Relaxed structures from a DFT study of the gas-phase reaction Si(CH3)3(N(CH3)2) + Si(NH2)4 → Si(CH3)3(NH2) + Si(NH2)3(N(CH3)2); second reactant: a molecular model of an amino group, surface modeled: silicon nitride

They can include metastable forms and fragments. Learned potentials proposed many of the starting structures.

An intermediate (5 C, 23 H, 5 N and 2 Si atoms, singlet), relaxed in ωB97X-D3(BJ):
35
pbc="F F F"
C 0.284 -0.549 1.947
H -0.275 0.068 2.666
H 1.33 -0.226 1.92
H 0.257 -1.598 2.275
N -0.317 -0.443 0.6
C -1.71 -0.931 0.665
H -1.709 -1.993 0.943
H -2.281 -0.366 1.412
H -2.186 -0.823 -0.318
Si -0.237 1.347 -0.022
C -1.548 2.078 1.195
H -1.542 3.167 1.012
H -2.583 1.743 1.015
H -1.327 1.944 2.267
C 1.233 2.396 0.558
H 2.06 1.772 0.933
H 1.631 2.968 -0.297
H 0.963 3.108 1.351
C -1.163 1.731 -1.626
H -1.469 0.794 -2.12
H -2.066 2.335 -1.459
H -0.51 2.271 -2.331
N -0.15 -1.724 -2.126
H -0.4 -2.667 -2.378
H -0.118 -1.121 -2.929
Si 0.753 -1.461 -0.667
N 0.334 -3.078 -0.027
H 0.742 -3.427 0.826
H -0.58 -3.48 -0.159
N 2.412 -1.652 -0.171
H 2.747 -2.579 0.039
H 3.155 -1.064 -0.505
N 1.152 0.33 -1.237
H 2.096 0.627 -1.027
H 1.022 0.501 -2.226
